Relaxed structures: P-421m BaSe3(001) on P-43m Cu3VS4(100)

1 cell of BaSe3(001) on 2 of Cu3VS4(100), with [100] along [011]; the film is strained by +3.4% and +3.4% in the plane and −1.8% along its normal. The learned potential PET-MAD placed the film on the substrate, for up to three pairs of terminations. DFT then relaxed up to 6 Å on each side of the interface, with the rest of the substrate held and the rest of the film rigid, and the same atoms of each slab alone.

The interface (12 Ba, 30 Cu, 40 S, 36 Se and 10 V atoms), relaxed in r2SCAN+rVV10:
128
Lattice="5.3421 5.3421 0 -5.3421 5.3421 0 0 0 67.2" pbc="T T F"
Cu 2.665 2.666 7.268
S 1.368 1.368 8.431
S -1.421 3.92 8.403
S 1.411 6.751 8.405
S -1.375 9.304 8.431
V 2.668 8.008 9.644
Cu -0.009 2.705 9.696
Cu -2.638 5.33 9.696
Cu 2.629 5.346 9.698
V -2.674 8.008 9.748
Cu 0.004 7.966 9.699
S 1.396 3.938 10.992
S -1.406 6.737 10.994
S 3.941 6.736 10.953
S 1.395 9.279 10.953
Cu -2.669 2.671 12.356
Cu 2.669 2.674 12.393
S 1.397 1.397 13.773
S -1.397 3.945 13.773
S 3.945 3.945 13.773
S 1.397 6.739 13.773
V -2.671 2.671 15.047
Cu 0 2.671 15.047
V 2.671 2.671 15.047
Cu -2.671 5.342 15.047
Cu 2.671 5.342 15.047
Cu 0 8.013 15.047
S -1.397 1.397 16.322
S -3.945 3.945 16.322
S 1.397 3.945 16.322
S -1.397 6.739 16.322
Cu -2.671 2.671 17.718
Cu 2.671 2.671 17.718
S 1.397 1.397 19.115
S -1.397 3.945 19.115
S 3.945 3.945 19.115
S 1.397 6.739 19.115
V -2.671 2.671 20.389
Cu 0 2.671 20.389
V 2.671 2.671 20.389
Cu -2.671 5.342 20.389
Cu 2.671 5.342 20.389
Cu 0 8.013 20.389
S -1.397 1.397 21.664
S -3.945 3.945 21.664
S 1.397 3.945 21.664
S -1.397 6.739 21.664
Cu -2.671 2.671 23.06
Cu 2.671 2.671 23.06
S 1.397 1.397 24.457
S -1.397 3.945 24.457
S 3.945 3.945 24.457
S 1.397 6.739 24.457
V -2.671 2.671 25.732
Cu 0 2.671 25.732
V 2.671 2.671 25.732
Cu -2.671 5.342 25.732
Cu 2.671 5.342 25.732
Cu 0 8.013 25.732
S -1.397 1.397 27.006
S -3.945 3.945 27.006
S 1.397 3.945 27.006
S -1.397 6.739 27.006
Cu -2.653 8.024 28.426
Cu 2.658 8.007 28.386
S -1.404 3.962 29.753
S 1.373 6.746 29.788
S -3.917 6.752 29.83
S -1.385 9.289 29.845
V -2.666 2.675 31.022
Cu 0.022 2.741 31.037
Cu 2.622 5.338 31.067
Cu -2.606 5.365 31.087
Cu -0.001 7.986 31.122
V 2.679 2.683 31.151
S -1.363 1.402 32.264
S 1.402 3.947 32.377
S -3.895 3.958 32.359
S -1.41 6.77 32.415
Cu -2.329 2.938 33.544
Se 3.938 4.843 35.278
Se -1.47 3.443 35.575
Se 3.916 6.637 36.802
Ba 1.365 4.178 37.109
Ba 1.13 9.531 37.169
Se -1.455 6.811 37.908
Se 0.594 6.803 39.135
Se -3.484 6.824 39.16
Se -1.444 3.432 39.389
Se 3.895 4.766 39.456
Se -1.45 1.46 40.744
Ba -4.117 4.118 41.373
Ba 1.223 4.118 41.369
Se -1.45 6.789 42.078
Se -3.452 6.804 43.396
Se 0.557 6.776 43.393
Se -1.433 3.453 43.496
Se 3.882 4.783 43.498
Se -1.442 1.447 44.809
Ba -4.117 4.118 45.524
Ba 1.223 4.118 45.52
Se -1.45 6.789 46.229
Se -3.452 6.804 47.546
Se 0.557 6.776 47.543
Se -1.433 3.453 47.647
Se 3.882 4.783 47.648
Se -1.442 1.447 48.96
Ba -4.117 4.118 49.675
Ba 1.223 4.118 49.671
Se -1.45 6.789 50.38
Se -3.452 6.804 51.697
Se 0.557 6.776 51.694
Se -1.433 3.453 51.798
Se 3.882 4.783 51.799
Se -1.442 1.447 53.11
Ba -4.117 4.118 53.825
Ba 1.223 4.118 53.821
Se -1.45 6.789 54.53
Se -3.484 6.794 55.809
Se 0.585 6.797 55.809
Se -1.446 3.501 56.012
Se 3.898 4.742 56.026
Se -1.43 1.455 57.236
Ba 1.228 4.13 58.045
Ba -4.112 4.136 58.05
Se -1.452 6.799 58.504
Se -3.382 6.81 59.889
Se 0.49 6.803 59.879

The strained slab of P-421m BaSe3(001) alone (12 Ba and 36 Se atoms), relaxed in r2SCAN+rVV10:
48
Lattice="5.3421 5.3421 0 -5.3421 5.3421 0 0 0 38.4" pbc="T T F"
Se -1.445 3.4 6.947
Se 3.897 4.847 6.947
Se -1.446 1.452 8.324
Ba -4.116 4.132 8.722
Ba 1.225 4.128 8.722
Se -1.447 6.801 9.516
Se 0.584 6.8 10.75
Se -3.475 6.799 10.753
Se -1.447 3.458 11.009
Se 3.898 4.794 11.011
Se -1.447 1.456 12.327
Ba -4.116 4.126 12.967
Ba 1.224 4.126 12.963
Se -1.448 6.797 13.672
Se -3.451 6.812 14.989
Se 0.558 6.784 14.986
Se -1.432 3.461 15.09
Se 3.883 4.791 15.091
Se -1.44 1.455 16.403
Ba -4.116 4.126 17.118
Ba 1.224 4.126 17.114
Se -1.448 6.797 17.823
Se -3.451 6.812 19.14
Se 0.558 6.784 19.137
Se -1.432 3.461 19.241
Se 3.883 4.791 19.242
Se -1.44 1.455 20.554
Ba -4.116 4.126 21.268
Ba 1.224 4.126 21.264
Se -1.448 6.797 21.973
Se -3.451 6.812 23.291
Se 0.558 6.784 23.288
Se -1.432 3.461 23.391
Se 3.883 4.791 23.393
Se -1.44 1.455 24.704
Ba -4.116 4.126 25.419
Ba 1.224 4.126 25.415
Se -1.448 6.797 26.124
Se -3.483 6.802 27.402
Se 0.586 6.805 27.403
Se -1.445 3.509 27.606
Se 3.899 4.75 27.62
Se -1.429 1.463 28.83
Ba -4.111 4.144 29.644
Ba 1.229 4.139 29.639
Se -1.45 6.807 30.097
Se -3.38 6.818 31.483
Se 0.491 6.811 31.473
